Relaxed structures from a DFT study of gaseous RuI3; name: ruthenium triiodide

They can include metastable forms and fragments. An ion may have rearranged or come apart. Learned potentials proposed many of the starting structures.

The neutral form of RuI3 (3 I and 1 Ru atoms, quartet), relaxed in ωB97X-D3(BJ):
4
pbc="F F F"
Ru -0.009 -0.286 0.032
I 1.309 -1.199 -1.882
I 0.071 2.154 -0.238
I -1.372 -0.669 2.089

The cation of RuI3 (3 I and 1 Ru atoms, charge +1, quintet), relaxed in ωB97X-D3(BJ):
4
pbc="F F F"
Ru -0.025 0.164 -0.194
I -1.553 -0.892 -1.804
I 0.531 -1.522 1.453
I 1.047 2.25 0.545

The anion of RuI3 (3 I and 1 Ru atoms, charge -1, quintet), relaxed in ωB97X-D3(BJ):
4
pbc="F F F"
Ru -0.004 0.001 0.005
I -1.594 -0.576 -1.993
I 0.643 -1.848 1.741
I 0.956 2.424 0.247
